Relaxed surfaces of PtAs2Ge2Si3 (P-1)

Miller indices refer to the conventional cell with roughly a = 5.2 Å, b = 5.9 Å, c = 11.0 Å, alpha = 78.2°, beta = 79.5°, gamma = 70.5°. A slab's termination, or an adsorbate's site, needn't be the most stable one. Unless it was free, the lattice is the bulk crystal's, which may come from another functional.

A (011) slab (8 As, 8 Ge, 4 Pt and 12 Si atoms), relaxed in r2SCAN+rVV10:
32
Lattice="5.1513 0 0 -0.0917 11.3673 0 0 0 23.2927" pbc="T T F"
Ge 1.332 7.636 6.715
As 1.502 4.066 6.911
As 0.272 9.797 7.437
Si 0.235 5.872 7.822
Ge 0.544 2.059 8.03
Pt 1.961 0.086 8.478
Si 3.377 9.616 8.67
Si 2.534 7.376 8.927
Si 3.471 1.822 8.983
Si 2.644 4.003 9.031
Pt 4.142 5.724 9.798
As 0.672 7.513 10.548
Si 1.055 0.116 10.614
Ge 0.731 3.924 10.569
Ge 4.639 9.62 10.68
As 4.642 1.842 11.059
As 3.273 5.735 12.233
Ge 3.184 9.325 12.613
As 2.091 0.064 12.744
Ge 2.032 3.653 12.723
Si 1.708 7.461 12.678
Pt 3.772 1.853 13.494
Si 0.119 3.575 14.261
Si 4.444 5.755 14.309
Si 0.229 0.202 14.365
Si 4.446 9.328 14.622
Pt 0.802 7.491 14.814
Ge 2.219 5.518 15.262
Si 2.528 1.706 15.47
As 2.4 9.148 15.856
As 1.261 3.511 16.381
Ge 1.339 11.309 16.578

A (010) slab (16 As, 16 Ge, 8 Pt and 24 Si atoms), relaxed in r2SCAN+rVV10:
64
Lattice="10.3026 0 0 -2.0702 10.8115 0 0 0 24.4834" pbc="T T F"
Si 5.634 7.46 7.13
Si -0.261 7.357 7.154
Ge 1.32 9.223 7.302
Ge 6.312 10.024 7.289
As 1.391 3.303 7.603
As 6.598 3.297 7.653
Pt 7.888 8.089 7.682
Pt 3.45 8.085 7.814
As 4.728 1.685 8.136
As 9.845 1.662 8.211
Ge 0.661 5.523 8.509
Ge 5.771 5.455 8.529
Si -0.645 9.279 8.866
Si 4.657 9.597 9.041
Si 2.9 2.711 9.405
Si 8.065 2.738 9.474
Si 2.149 7.183 9.519
Si 7.165 7.148 9.635
Si 0.641 0.48 9.935
Si 5.702 0.625 10.018
Ge -0.839 4.522 10.118
Ge 4.248 4.5 10.14
As 0.601 8.501 10.744
As 5.736 8.565 10.861
Ge 1.83 10.547 11.317
Ge 7.013 10.586 11.326
Pt 2.139 1.632 11.42
As 8.382 6.245 11.435
As 3.237 6.288 11.427
Pt 7.291 1.69 11.482
Si 0.61 3.531 11.718
Si 5.735 3.547 11.738
Si 1.328 5.568 12.699
Si 6.452 5.585 12.718
As 3.826 2.827 13.011
As 8.983 2.871 13.001
Pt -0.228 7.426 12.955
Pt 4.923 7.483 13.017
Ge 8.283 9.341 13.11
Ge 3.162 9.381 13.12
As 1.326 0.552 13.576
As 6.463 0.614 13.693
Ge 2.815 4.615 14.298
Ge 7.902 4.595 14.318
Si 1.36 8.491 14.418
Si 6.423 8.635 14.5
Si -0.103 1.969 14.8
Si 4.915 1.931 14.918
Si -1.003 6.378 14.962
Si 4.162 6.404 15.032
Si 0.336 10.332 15.397
Si 5.641 10.649 15.569
Ge 6.402 3.593 15.927
Ge 1.29 3.662 15.909
As 7.521 7.454 16.226
As 2.335 7.431 16.301
Pt 3.619 1.027 16.625
Pt 9.481 1.026 16.753
As 0.465 5.819 16.784
As 5.672 5.813 16.834
Ge 3.679 10.704 17.133
Ge -1.313 9.905 17.155
Si 1.434 1.655 17.304
Si 7.329 1.761 17.283

A (11-2) slab (16 As, 16 Ge, 8 Pt and 24 Si atoms), relaxed in r2SCAN+rVV10:
64
Lattice="6.3879 0 0 1.6837 15.7431 0 0 0 24.6187" pbc="T T F"
Ge 7.198 9.495 6.583
As 3.922 11.154 6.826
As 3.362 14.562 7.348
As 2.737 4.307 7.449
Ge 4.927 0.336 7.591
Si 4.159 7.236 7.657
Si 0.861 5.697 7.795
Si 1.721 11.449 7.783
Si 5.121 12.98 7.786
Pt 7.403 13.722 7.787
Pt 5.022 5.123 8.028
Ge 5.146 9.383 7.95
As 1.898 7.776 8.084
Ge 5.734 2.659 8.326
Si 2.759 0.462 8.578
Si 1.743 2.518 8.567
Si 1.499 10.649 10.042
Ge 4.56 12.921 10.098
As 7.538 14.557 10.178
Si 5.25 5.636 10.319
Si 4.569 9.162 10.306
Pt 2.306 8.444 10.642
As 5.247 2.185 10.712
Ge 1.984 3.823 10.661
Pt 2.826 1.331 10.89
Ge 3.048 6.013 11.141
As 6.244 7.636 11.068
Ge 2.371 12.616 11.059
Si 0.583 0.613 11.223
As 5.76 11.061 11.162
Si 5.368 14.843 11.205
Si 6.257 4.089 11.714
Si 2.673 9.047 12.905
Si 1.958 12.522 13.396
Si 5.245 14.035 13.414
As 3.169 2.075 13.456
Ge 5.882 7.123 13.478
Ge 0.171 0.52 13.56
As 2.685 5.5 13.551
Pt 6.104 11.805 13.729
As 3.682 10.951 13.906
Pt 6.623 4.692 13.976
Ge 6.945 9.313 13.957
Si 4.361 3.974 14.313
Si 3.68 7.5 14.3
As 3.075 14.322 14.44
Ge 4.37 0.215 14.521
Si 1.043 2.487 14.577
Si 6.171 12.674 16.04
Si 7.187 10.618 16.051
Ge 3.195 10.477 16.293
As 0.644 5.36 16.534
Pt 3.907 8.013 16.591
Ge 3.783 3.753 16.669
Si 3.809 0.156 16.833
Si 0.82 1.687 16.836
Si 1.681 7.439 16.823
Pt 3.211 15.157 16.832
Si 4.77 5.9 16.962
Ge 4.003 12.799 17.028
As 6.192 8.829 17.17
As 7.251 14.316 17.27
As 5.008 1.982 17.793
Ge 1.731 3.64 18.036

A (110) slab (12 As, 12 Ge, 6 Pt and 18 Si atoms), relaxed in r2SCAN+rVV10:
48
Lattice="6.3879 0 0 0.4129 11.0001 0 0 0 27.021" pbc="T T F"
As 3.619 8.924 7.211
Ge 5.503 7.352 7.53
Si 5.829 1.673 7.951
Ge 3.522 2.485 8.407
Si 1.305 8.673 8.355
As 0.212 3.862 8.604
Si 4.723 5.417 8.913
Pt 2.521 4.63 9.149
Si 4.751 9.967 9.05
Pt 0.616 10.816 9.338
As 2.626 0.544 9.613
Si 1.535 6.737 9.698
Ge 5.741 2.029 10.453
As 5.764 6.481 10.772
Ge 4.53 8.595 10.946
Si 2.677 3.649 11.285
Si 3.64 1.564 11.529
Ge 2.365 7.825 11.605
As 1.115 9.915 11.796
Ge 0.473 3.452 12.211
Si 5.36 9.666 12.849
As 3.651 4.752 13.12
Pt 6.07 5.635 13.282
Si 1.937 6.368 13.462
Si 1.876 0.025 13.559
Pt 4.13 0.758 13.739
As 0.162 1.641 13.901
Si 5.253 7.728 14.172
Ge 3.339 2.941 14.81
As 3.11 7.478 15.225
Ge 1.86 9.568 15.416
Si 6.56 4.829 15.491
Si 1.136 2.744 15.736
Ge 6.084 8.798 16.075
As 4.849 10.912 16.249
Ge 4.459 4.364 16.568
Si 2.691 10.656 17.323
As 1.186 5.849 17.408
Pt 3.609 6.577 17.683
Pt 1.291 1.763 17.872
Si 5.862 7.426 17.971
Si 5.477 0.976 18.108
As 3.601 2.531 18.417
Ge 0.29 3.908 18.614
Si 2.92 8.72 18.666
Si 4.371 4.72 19.07
Ge 5.11 10.041 19.491
As 0.606 8.469 19.81
